Relaxed point defects in ZnAl2GeN4 (I-42m)

Each is one defect in a periodic cell, named by the atoms that it adds and removes. Nearby atoms may have rearranged, and its site needn't be the most stable one. Unless it was free, the lattice is the bulk crystal's, which may come from another functional.

Al in place of one N atom (Al21Ge10N39Zn10, charge +1, atomic moments summing to 0.5 μB), loosely relaxed in r2SCAN+rVV10:
80
Lattice="-4.4543 0 8.71 -8.9087 4.4543 0 -6.6815 -6.6815 -4.355" pbc="T T T"
N -7.889 -5.574 -3.234
N -9.937 -3.434 -3.223
Al -6.757 -4.238 -2.254
Al -13.105 -2.235 -2.25
Al -11.104 -4.487 -2.179
Al -8.944 -2.193 -2.199
Al -15.425 -2.073 -2.193
Al -11.123 0.022 -2.185
N -10.106 -1.17 -1.154
N -7.741 1.163 -1.155
N -10.095 -5.65 -1.116
N -12.106 -3.317 -1.133
N -7.781 -3.201 -1.133
N -5.651 -1.174 -1.147
N -12.249 1.118 -1.129
Zn -8.873 -4.478 0.013
Zn -13.384 -4.415 0.011
Ge -11.097 -2.236 0.015
Ge -6.697 -2.197 0.015
Zn -8.909 -0.023 -0.017
Zn -4.48 -0.007 -0.007
Ge -11.178 2.18 -0.004
Ge -6.689 2.184 -0.011
Zn -13.425 -0.1 0.07
Ge -15.307 -1.873 0.255
N -5.664 -3.26 1.149
N -3.316 -1.214 1.123
N -10.109 1.141 1.119
N -7.77 3.249 1.146
N -14.533 -3.315 1.232
N -10.061 -3.28 1.151
N -12.147 -1.215 1.165
N -7.736 -1.164 1.162
N -5.643 1.178 1.159
N -16.695 -1.135 1.277
Al -11.125 -4.443 2.165
Al -17.817 -2.238 2.201
Al -13.334 -2.245 2.202
Al -8.908 -2.221 2.192
Al -4.475 -2.24 2.186
Al -15.612 0.042 2.238
Al -11.143 -0.011 2.183
Al -6.672 -0.014 2.199
Al -2.359 -0.038 2.182
Al -8.913 2.072 2.181
N -9.864 3.462 3.093
N -9.957 -5.488 3.216
N -16.788 -3.427 3.238
N -12.297 -3.432 3.236
N -5.496 -1.052 3.227
N -14.374 -1.024 3.197
N -9.954 -1.031 3.207
N -7.842 1.017 3.243
N -12.294 1.073 3.209
N -7.88 -3.375 3.252
Ge -13.391 -4.481 4.314
Zn -15.531 -2.246 4.288
Zn -11.146 -2.188 4.321
Ge -13.349 0.021 4.348
Zn -11.083 2.281 4.332
Ge -8.914 -4.448 4.375
Zn -6.691 -2.216 4.372
Ge -8.916 -0.014 4.373
Ge -4.468 -0.004 4.381
N -16.658 -1.023 5.415
N -9.948 -3.336 5.471
N -7.873 -1.052 5.512
N -12.323 -1.043 5.487
N -5.507 1.049 5.515
N -14.405 1.054 5.488
N -9.974 1.054 5.481
N -12.301 3.405 5.5
Al -8.913 -2.216 6.548
Al -11.144 -0.004 6.515
Al -6.708 -0.002 6.511
Al -13.357 2.204 6.504
Al -8.935 2.215 6.533
N -5.691 -1.245 7.521
N -7.757 1.151 7.558
Zn -4.491 -0.035 8.431

Al in place of one N atom (Al21Ge10N39Zn10, charge +5, atomic moments summing to 0.5 μB), loosely relaxed in r2SCAN+rVV10:
80
Lattice="-4.4543 0 8.71 -8.9087 4.4543 0 -6.6815 -6.6815 -4.355" pbc="T T T"
N -7.92 -5.551 -3.266
N -9.965 -3.426 -3.207
N -12.404 -1.021 -3.087
Al -7.082 -4.218 -2.41
Al -13.098 -2.639 -2.422
Al -11.081 -4.546 -2.169
Al -8.971 -2.188 -2.181
Al -10.972 0.024 -2.175
Al -13.459 -0.103 -1.831
N -12.245 1.132 -1.165
N -7.764 1.146 -1.172
N -10.065 -5.681 -1.123
N -12.126 -3.359 -1.101
N -7.81 -3.232 -1.105
N -10.105 -1.182 -1.114
N -5.676 -1.16 -1.137
Ge -6.691 2.138 -0.061
Zn -8.952 -4.474 0.018
Ge -11.103 -2.268 0.015
Ge -6.726 -2.184 0.003
Zn -8.901 -0.006 0.02
Zn -4.476 -0.006 0.011
Ge -11.126 2.232 0.037
Zn -8.942 4.408 -0.024
Ge -15.721 -2.37 0.148
Zn -13.254 0.105 0.557
N -3.298 -1.199 1.135
N -10.1 1.158 1.143
N -5.641 1.179 1.145
N -7.759 3.217 1.08
N -14.521 -3.305 1.152
N -10.084 -3.293 1.17
N -5.706 -3.231 1.181
N -16.657 -1.175 1.157
N -12.138 -1.25 1.198
N -7.747 -1.177 1.163
Al -11.155 -4.47 2.167
Al -17.856 -2.268 2.183
Al -13.36 -2.27 2.214
Al -8.913 -2.229 2.181
Al -4.479 -2.171 2.223
Al -15.623 -0.002 2.207
Al -11.079 -0.014 2.223
Al -6.693 0 2.187
Al -2.254 -0.023 2.17
Al -8.898 2.191 2.163
N -9.989 -5.539 3.212
N -16.781 -3.414 3.222
N -12.312 -3.439 3.246
N -7.876 -3.413 3.242
N -14.423 -1.051 3.205
N -5.525 -1.03 3.231
N -12.324 1.038 3.167
N -7.87 1.048 3.209
N -9.911 3.431 3.176
N -9.942 -1.08 3.252
Ge -13.437 -4.488 4.299
Ge -8.942 -4.481 4.251
Zn -15.522 -2.298 4.277
Zn -11.2 -2.167 4.295
Ge -13.354 0.002 4.33
Zn -6.684 -2.212 4.351
Ge -8.903 0.016 4.351
Ge -4.465 -0.01 4.371
Zn -11.17 2.203 4.356
Zn -6.68 2.166 4.366
N -12.339 -1.066 5.488
N -7.853 -1.034 5.477
N -9.984 1.041 5.474
N -5.501 1.032 5.514
N -14.395 1.057 5.456
N -12.316 3.388 5.488
N -9.935 -3.507 5.63
Al -8.915 -2.051 6.54
Al -11.169 -0.002 6.505
Al -6.679 -0.01 6.522
Al -13.366 2.224 6.517
Al -8.949 2.179 6.53
N -7.769 1.145 7.538
N -5.676 -1.231 7.551

Al in place of one N atom (Al21Ge10N39Zn10, charge -1, atomic moments summing to 0.5 μB), loosely relaxed in r2SCAN+rVV10:
80
Lattice="-4.4543 0 8.71 -8.9087 4.4543 0 -6.6815 -6.6815 -4.355" pbc="T T T"
Zn -15.558 -2.205 -4.272
N -9.979 -3.421 -3.265
N -7.914 -5.471 -3.243
Al -6.856 -4.199 -2.319
Al -13.115 -2.411 -2.343
Al -11.054 -4.552 -2.205
Al -9.02 -2.167 -2.224
Al -11.179 0.013 -2.203
N -12.042 -3.414 -1.156
N -7.886 -3.14 -1.151
N -5.657 -1.205 -1.163
N -10.157 -1.143 -1.157
N -7.754 1.111 -1.185
N -12.124 1.267 -1.157
N -10.039 -5.684 -1.127
Al -14.348 -1 -1.072
Zn -8.883 -4.473 0.016
Zn -13.361 -4.424 0.006
Ge -11.139 -2.245 -0.015
Ge -6.717 -2.228 -0.015
Zn -4.452 -0.065 -0.009
Zn -8.938 -0.019 -0.003
Ge -6.691 2.119 -0.034
Ge -11.074 2.279 0.004
Ge -15.662 -2.299 0.137
Zn -13.114 0.288 0.279
N -7.737 -1.163 1.143
N -5.612 1.124 1.131
N -10.063 1.199 1.145
N -7.688 3.186 1.098
N -10.087 -3.271 1.151
N -5.669 -3.19 1.212
N -12.121 -1.195 1.196
N -3.25 -1.177 1.155
N -14.566 -3.399 1.258
N -16.755 -1.211 1.274
Al -13.385 -2.246 2.136
Al -11.134 -4.451 2.178
Al -17.885 -2.265 2.246
Al -8.911 -2.218 2.168
Al -4.452 -2.171 2.213
Al -15.624 -0.01 2.159
Al -11.093 0.024 2.194
Al -6.681 -0.007 2.187
Al -2.173 -0.011 2.204
Al -8.876 2.239 2.209
N -14.401 -1.04 3.147
N -9.998 -5.502 3.245
N -16.805 -3.48 3.208
N -12.336 -3.415 3.183
N -7.868 -3.389 3.194
N -9.924 -1.012 3.195
N -5.498 -1.02 3.239
N -12.33 1.047 3.191
N -7.838 1.047 3.225
N -9.994 3.33 3.242
Zn -15.564 -2.259 4.227
Zn -11.172 -2.172 4.249
Ge -13.402 -4.474 4.291
Ge -8.921 -4.442 4.332
Zn -6.692 -2.228 4.335
Ge -13.396 0.007 4.314
Ge -8.884 -0.002 4.361
Ge -4.439 0.007 4.379
Zn -11.16 2.194 4.375
N -9.97 -3.291 5.372
N -16.671 -1.05 5.352
N -12.364 -1.058 5.447
N -7.841 -1.047 5.503
N -14.425 1.048 5.479
N -9.984 0.992 5.494
N -5.49 1.05 5.506
N -12.332 3.377 5.513
Al -8.921 -2.228 6.516
Al -11.169 -0.057 6.495
Al -6.656 -0.011 6.529
Al -13.375 2.203 6.527
Al -8.946 2.138 6.557
N -5.577 -1.149 7.575
N -7.753 1.107 7.561

Ge in place of one N atom (Al20Ge11N39Zn10, charge +3), loosely relaxed in r2SCAN+rVV10:
80
Lattice="-4.4543 0 8.71 -8.9087 4.4543 0 -6.6815 -6.6815 -4.355" pbc="T T T"
N -7.881 -5.482 -3.233
N -9.991 -3.417 -3.218
Al -6.886 -4.088 -2.531
Al -12.977 -2.539 -2.539
Al -11.085 -4.547 -2.171
Al -8.987 -2.183 -2.195
Al -11.124 0.034 -2.179
N -7.781 -3.237 -1.156
N -5.642 -1.184 -1.157
Ge -14.503 -1.044 -1.159
N -7.762 1.136 -1.167
N -12.178 1.215 -1.156
N -10.064 -5.665 -1.115
N -12.147 -3.327 -1.126
N -10.129 -1.163 -1.14
Zn -8.912 -4.47 0.013
Ge -11.113 -2.242 0.004
Ge -6.699 -2.199 -0.025
Zn -8.925 -0.01 0.01
Zn -4.468 -0.048 0.025
Ge -6.705 2.132 -0.041
Ge -11.094 2.276 0.014
Ge -15.672 -2.431 0.256
Zn -13.085 0.26 0.274
N -10.085 -3.277 1.149
N -5.655 -3.277 1.12
N -7.725 -1.18 1.134
N -10.079 1.194 1.142
N -7.735 3.262 1.126
N -16.69 -1.201 1.211
N -12.18 -1.206 1.154
N -3.256 -1.179 1.166
N -5.644 1.169 1.15
N -14.529 -3.417 1.287
Al -11.139 -4.459 2.177
Al -17.875 -2.255 2.223
Al -13.364 -2.261 2.201
Al -8.898 -2.221 2.164
Al -4.452 -2.188 2.209
Al -15.607 -0.006 2.181
Al -11.095 0.02 2.198
Al -6.691 -0.009 2.189
Al -2.206 0.008 2.201
Al -8.891 2.212 2.196
N -9.97 -5.494 3.232
N -16.798 -3.438 3.239
N -12.319 -3.424 3.228
N -7.846 -3.395 3.187
N -14.408 -1.044 3.188
N -9.927 -1.023 3.181
N -5.506 -1.039 3.216
N -12.327 1.04 3.188
N -7.853 1.049 3.218
N -9.933 3.402 3.233
Zn -11.161 -2.129 4.248
Zn -11.14 -6.667 4.349
Ge -13.425 -4.473 4.308
Ge -8.916 -4.408 4.303
Zn -15.539 -2.248 4.257
Zn -6.686 -2.217 4.344
Ge -13.378 0.009 4.343
Ge -8.895 0.002 4.356
Ge -4.456 -0.013 4.373
Zn -11.167 2.193 4.371
Zn -6.682 2.191 4.377
N -9.925 -3.269 5.374
N -12.347 -1.063 5.477
N -16.756 -1.004 5.468
N -7.84 -1.033 5.488
N -14.42 1.05 5.481
N -9.981 1.019 5.491
N -5.489 1.042 5.508
N -12.317 3.385 5.501
Al -8.9 -2.177 6.505
Al -11.159 -0.032 6.509
Al -6.669 -0.008 6.525
Al -13.374 2.213 6.518
Al -8.948 2.12 6.597
N -5.614 -1.176 7.56
N -7.751 1.104 7.594

Ge in place of one N atom (Al20Ge11N39Zn10, charge +5), loosely relaxed in r2SCAN+rVV10:
80
Lattice="-4.4543 0 8.71 -8.9087 4.4543 0 -6.6815 -6.6815 -4.355" pbc="T T T"
N -7.912 -5.546 -3.263
N -9.96 -3.429 -3.207
N -12.406 -1.006 -3.106
Al -7.085 -4.186 -2.436
Al -13.073 -2.643 -2.45
Al -11.077 -4.548 -2.165
Al -8.978 -2.178 -2.176
Al -11.01 0.031 -2.189
Ge -13.61 -0.254 -1.7
N -12.259 1.123 -1.194
N -7.762 1.139 -1.181
N -10.061 -5.68 -1.119
N -12.123 -3.354 -1.107
N -7.808 -3.225 -1.111
N -10.122 -1.169 -1.125
N -5.665 -1.172 -1.148
Ge -6.694 2.131 -0.066
Zn -8.946 -4.467 0.011
Ge -11.105 -2.259 0.014
Ge -6.717 -2.183 0.002
Zn -8.907 -0.006 0.009
Zn -4.476 -0.014 0.009
Zn -8.94 4.41 -0.025
Ge -11.128 2.23 0.052
Ge -15.751 -2.399 0.176
Zn -13.226 0.136 0.602
N -3.295 -1.194 1.144
N -10.093 1.161 1.148
N -5.639 1.183 1.144
N -7.753 3.219 1.075
N -14.524 -3.306 1.156
N -10.082 -3.288 1.165
N -5.701 -3.214 1.195
N -16.656 -1.172 1.158
N -12.126 -1.244 1.213
N -7.743 -1.17 1.154
Al -11.151 -4.467 2.165
Al -17.863 -2.262 2.192
Al -13.356 -2.265 2.208
Al -8.906 -2.224 2.172
Al -4.479 -2.161 2.235
Al -15.617 0.006 2.202
Al -11.068 -0.01 2.229
Al -6.692 0.003 2.186
Al -2.246 -0.016 2.174
Al -8.889 2.196 2.164
N -9.988 -5.531 3.215
N -16.781 -3.416 3.219
N -12.316 -3.441 3.244
N -7.872 -3.408 3.229
N -9.929 -1.074 3.249
N -14.42 -1.049 3.201
N -5.523 -1.019 3.237
N -12.321 1.04 3.172
N -7.866 1.052 3.21
N -9.905 3.435 3.175
Ge -8.933 -4.467 4.248
Ge -13.435 -4.497 4.296
Zn -15.498 -2.319 4.252
Zn -6.684 -2.209 4.347
Zn -11.218 -2.14 4.26
Ge -13.358 0.007 4.332
Ge -8.895 0.017 4.354
Ge -4.463 -0.005 4.377
Zn -11.171 2.198 4.36
Zn -6.675 2.17 4.362
N -12.341 -1.067 5.485
N -7.852 -1.037 5.478
N -9.98 1.04 5.475
N -5.502 1.035 5.519
N -14.401 1.054 5.456
N -12.316 3.389 5.494
N -9.918 -3.503 5.612
Al -8.909 -2.081 6.525
Al -11.161 -0.01 6.503
Al -6.68 -0.015 6.522
Al -13.369 2.216 6.515
Al -8.943 2.168 6.535
N -7.767 1.137 7.54
N -5.683 -1.241 7.553

Ge in place of one N atom (Al20Ge11N39Zn10, charge -1), loosely relaxed in r2SCAN+rVV10:
80
Lattice="-4.4543 0 8.71 -8.9087 4.4543 0 -6.6815 -6.6815 -4.355" pbc="T T T"
Zn -15.578 -2.217 -4.294
N -7.943 -5.485 -3.271
N -9.989 -3.423 -3.264
Al -13.172 -2.4 -2.356
Al -6.855 -4.259 -2.348
Al -11.084 -4.537 -2.206
Al -9.007 -2.189 -2.221
Al -11.18 0.008 -2.2
N -12.086 -3.382 -1.165
N -7.852 -3.178 -1.166
N -10.153 -1.162 -1.163
N -5.661 -1.211 -1.169
N -7.759 1.107 -1.195
N -12.131 1.254 -1.158
N -10.058 -5.676 -1.138
Ge -14.407 -1.048 -1.112
Zn -8.891 -4.475 0.001
Zn -13.368 -4.439 -0.006
Ge -11.145 -2.247 -0.011
Ge -6.714 -2.234 -0.015
Zn -4.461 -0.065 -0.018
Zn -8.947 -0.021 -0.012
Ge -6.698 2.119 -0.045
Ge -11.096 2.263 -0.003
Ge -15.694 -2.328 0.114
Zn -13.181 0.196 0.218
N -10.088 -3.286 1.14
N -7.75 -1.171 1.132
N -3.265 -1.183 1.145
N -5.622 1.124 1.123
N -10.076 1.188 1.136
N -7.709 3.176 1.081
N -14.575 -3.384 1.224
N -5.674 -3.188 1.211
N -16.743 -1.218 1.241
N -12.105 -1.208 1.209
Al -13.385 -2.241 2.125
Al -15.62 -0.01 2.145
Al -11.142 -4.458 2.172
Al -17.886 -2.262 2.231
Al -8.918 -2.227 2.163
Al -4.459 -2.189 2.198
Al -11.105 0.015 2.188
Al -6.689 -0.015 2.176
Al -2.2 -0.017 2.186
Al -8.897 2.225 2.191
N -14.415 -1.051 3.145
N -9.999 -5.506 3.237
N -16.809 -3.476 3.198
N -12.349 -3.422 3.176
N -7.874 -3.402 3.189
N -9.932 -1.026 3.196
N -5.504 -1.026 3.229
N -12.34 1.036 3.19
N -7.851 1.041 3.214
N -10.022 3.315 3.23
Zn -15.577 -2.259 4.24
Ge -13.425 -4.476 4.279
Ge -8.924 -4.448 4.333
Zn -11.174 -2.189 4.254
Zn -6.695 -2.235 4.328
Ge -13.402 -0.006 4.31
Ge -8.893 -0.011 4.354
Ge -4.45 0.001 4.369
Zn -11.179 2.178 4.369
N -9.976 -3.313 5.388
N -16.694 -1.057 5.374
N -12.367 -1.07 5.444
N -7.849 -1.055 5.495
N -14.43 1.038 5.474
N -9.991 0.989 5.487
N -5.501 1.046 5.499
N -12.339 3.378 5.508
Al -8.919 -2.237 6.516
Al -11.173 -0.064 6.489
Al -6.667 -0.017 6.522
Al -8.954 2.145 6.538
Al -13.384 2.2 6.52
N -7.769 1.111 7.54
N -5.594 -1.16 7.566

Ge in place of one N atom (Al20Ge11N39Zn10, charge +4, atomic moments summing to 0.7 μB), loosely relaxed in r2SCAN+rVV10:
80
Lattice="-4.4543 0 8.71 -8.9087 4.4543 0 -6.6815 -6.6815 -4.355" pbc="T T T"
N -7.924 -5.556 -3.259
N -9.965 -3.431 -3.206
N -12.413 -1.01 -3.089
Al -7.063 -4.244 -2.389
Al -13.136 -2.62 -2.394
Al -11.088 -4.542 -2.166
Al -8.971 -2.192 -2.18
Al -10.997 0.034 -2.191
Ge -13.578 -0.216 -1.654
N -7.763 1.14 -1.174
N -12.19 1.188 -1.221
N -10.068 -5.675 -1.125
N -12.13 -3.353 -1.104
N -7.806 -3.232 -1.108
N -10.118 -1.179 -1.128
N -5.667 -1.176 -1.148
Ge -6.697 2.14 -0.058
Zn -8.935 -4.485 0.03
Ge -15.63 -2.281 0.01
Ge -11.108 -2.262 0.016
Ge -6.714 -2.192 0.004
Zn -8.907 -0.011 0.01
Zn -4.476 -0.007 0.003
Ge -11.12 2.241 0.039
Zn -13.221 0.136 0.606
N -16.65 -1.19 1.149
N -3.305 -1.198 1.133
N -10.1 1.15 1.136
N -5.643 1.178 1.144
N -7.767 3.21 1.085
N -14.544 -3.301 1.152
N -10.083 -3.289 1.166
N -5.703 -3.219 1.204
N -12.127 -1.251 1.221
N -7.743 -1.177 1.156
Al -11.148 -4.47 2.169
Al -17.83 -2.262 2.159
Al -13.377 -2.284 2.198
Al -8.906 -2.231 2.178
Al -4.478 -2.165 2.234
Al -15.631 -0.019 2.191
Al -11.072 -0.014 2.23
Al -6.694 0.003 2.188
Al -2.251 -0.042 2.187
Al -8.923 2.196 2.176
N -9.978 -5.538 3.21
N -16.789 -3.419 3.224
N -12.316 -3.446 3.244
N -7.87 -3.413 3.236
N -14.426 -1.057 3.208
N -5.522 -1.02 3.235
N -12.327 1.03 3.169
N -7.87 1.051 3.205
N -9.97 3.375 3.19
N -9.93 -1.077 3.252
Ge -13.437 -4.499 4.3
Ge -8.934 -4.476 4.257
Zn -15.516 -2.322 4.261
Zn -11.218 -2.155 4.27
Zn -6.681 -2.212 4.346
Ge -13.358 -0.001 4.327
Ge -8.9 0.025 4.355
Ge -4.461 -0.003 4.376
Zn -11.16 2.214 4.354
Zn -6.698 2.185 4.381
N -12.34 -1.07 5.488
N -7.846 -1.026 5.47
N -9.987 1.033 5.481
N -5.501 1.04 5.514
N -14.39 1.055 5.452
N -12.322 3.39 5.495
N -9.921 -3.507 5.619
Al -8.899 -2.07 6.521
Al -11.163 -0.008 6.505
Al -6.679 -0.004 6.523
Al -13.364 2.223 6.516
Al -8.947 2.2 6.506
N -7.778 1.147 7.533
N -5.665 -1.218 7.555
Zn -13.385 4.418 8.687

Al in place of one Zn atom (Al41Ge20N80Zn19, charge +1), relaxed in r2SCAN+rVV10:
160
Lattice="8.9087 4.4543 -8.71 4.4543 -8.9087 -8.71 -4.4543 8.9087 -8.71" pbc="T T T"
N 7.864 3.41 -22.914
Zn 6.676 2.225 -21.768
Zn 6.681 6.682 -21.763
N 7.863 1.049 -20.63
N 5.497 3.405 -20.626
N 7.86 5.501 -20.624
N 5.497 7.864 -20.628
Al 6.683 0 -19.597
Al 4.453 2.221 -19.596
Al 8.91 2.227 -19.592
Al 6.679 4.451 -19.592
Al 4.452 6.679 -19.597
Al 6.682 8.905 -19.6
N 7.732 -1.18 -18.562
N 5.634 1.178 -18.564
N 10.095 1.181 -18.561
N 3.249 3.25 -18.567
N 7.728 3.272 -18.562
N 5.628 5.63 -18.562
N 5.63 10.092 -18.566
Ge 11.141 -2.231 -17.434
Zn 4.462 0 -17.418
Zn 8.921 -0.006 -17.418
Ge 2.223 2.223 -17.405
Ge 6.685 2.223 -17.42
Zn 4.448 4.444 -17.421
Ge 6.676 6.68 -17.42
Zn 4.453 8.902 -17.422
N 7.729 -3.271 -16.273
N 12.254 -3.345 -16.341
N 5.635 -1.181 -16.274
N 10.115 -1.205 -16.272
N 1.11 -1.108 -16.341
N 3.271 1.177 -16.274
N 7.734 1.174 -16.277
N 1.178 3.272 -16.273
N 5.635 3.27 -16.278
N 3.273 5.633 -16.278
N 7.726 5.636 -16.278
N 5.632 7.73 -16.276
N 3.277 10.093 -16.273
Al 11.134 -4.463 -15.231
Al 4.454 -2.222 -15.239
Al 8.91 -2.231 -15.24
Al 2.23 0.011 -15.231
Al 6.685 -0.002 -15.243
Al 0.011 2.229 -15.232
Al 4.459 2.228 -15.24
Al 8.913 2.225 -15.248
Al 2.231 4.458 -15.238
Al 6.681 4.454 -15.247
Al 4.453 6.681 -15.243
Al 2.224 8.907 -15.238
Al 6.674 8.911 -15.243
Al 4.444 11.135 -15.232
N 5.497 -3.406 -14.208
N 9.967 -3.408 -14.213
N 3.396 -1.045 -14.213
N 7.867 -1.047 -14.208
N 1.046 1.046 -14.204
N 5.501 1.043 -14.212
N 9.959 1.043 -14.214
N -1.047 3.394 -14.215
N 3.413 3.408 -14.206
N 7.863 3.406 -14.216
N 1.045 5.499 -14.209
N 5.503 5.501 -14.21
N 3.409 7.865 -14.21
N 1.042 9.957 -14.206
N 5.503 9.971 -14.215
Ge 4.452 -4.456 -13.065
Ge 8.911 -4.456 -13.064
Zn 2.229 -2.226 -13.053
Zn 6.682 -2.226 -13.064
Ge 0.001 0 -13.051
Ge 4.453 0.004 -13.064
Ge 8.911 0.003 -13.065
Zn 2.234 2.231 -13.058
Zn 6.682 2.227 -13.077
Ge 0.002 4.45 -13.066
Ge 4.46 4.457 -13.063
Zn 2.227 6.682 -13.065
Zn 6.679 6.689 -13.071
Ge -0.005 8.907 -13.063
Ge 4.453 8.915 -13.067
N 5.5 -5.512 -11.916
N 3.412 -3.408 -11.918
N 7.862 -3.412 -11.921
N 1.049 -1.045 -11.914
N 5.502 -1.041 -11.921
N 3.413 1.051 -11.916
N 7.863 1.059 -11.916
N 1.046 3.407 -11.919
N 5.516 3.407 -11.915
N -1.047 5.497 -11.923
N 3.41 5.5 -11.92
N 7.864 5.501 -11.926
N 1.044 7.864 -11.92
N 5.502 7.867 -11.923
N -1.061 9.957 -11.914
Al 4.445 -6.679 -10.898
Al 6.677 -4.455 -10.89
Al 2.227 -4.449 -10.889
Al 4.457 -2.223 -10.886
Al 2.23 0.005 -10.882
Al 6.686 0.002 -10.89
Al -0.001 2.229 -10.882
Al 4.456 2.235 -10.886
Al 8.919 2.226 -10.898
Al 2.226 4.456 -10.887
Al 6.681 4.466 -10.898
Al 0.002 6.679 -10.891
Al 4.452 6.686 -10.892
Al -2.226 8.899 -10.898
N 3.279 -5.637 -9.856
N 5.637 -3.274 -9.856
N 3.281 -1.174 -9.852
N 7.727 -1.179 -9.856
N 1.181 1.184 -9.852
N 5.661 1.206 -9.857
N -1.185 3.275 -9.851
N 3.275 3.277 -9.854
N 1.177 5.636 -9.852
N 5.638 5.632 -9.856
N -1.183 7.732 -9.856
N 5.564 -7.798 -9.789
N 7.8 3.346 -9.789
Zn 4.455 -4.445 -8.711
Ge 2.233 -2.224 -8.71
Ge 6.682 -2.226 -8.709
Zn 0 0.001 -8.71
Zn 4.461 0.013 -8.712
Ge 2.224 2.233 -8.71
Ge 6.687 2.233 -8.696
Zn -0.012 4.462 -8.708
Zn 4.447 4.456 -8.708
Ge -2.232 6.687 -8.724
Ge 2.228 6.682 -8.71
N 3.277 -3.274 -7.565
N 1.183 -1.18 -7.568
N 5.635 -1.176 -7.568
N 3.274 1.186 -7.568
N 1.175 3.282 -7.567
N 5.638 3.279 -7.564
N -1.205 5.662 -7.562
Al 2.235 -4.455 -6.533
Al 4.456 -2.225 -6.533
Al 2.228 0.002 -6.537
Al -0.004 2.23 -6.538
Al 4.45 2.227 -6.53
Al 2.224 4.458 -6.532
N 3.406 -1.045 -5.5
N 1.046 1.05 -5.505
N -1.049 3.413 -5.504
N 3.409 3.412 -5.501
Zn 2.23 -2.232 -4.361
Ge 0 0 -4.369
Zn 2.227 2.229 -4.366
N 1.045 -1.045 -3.215
Al 0 0.001 0
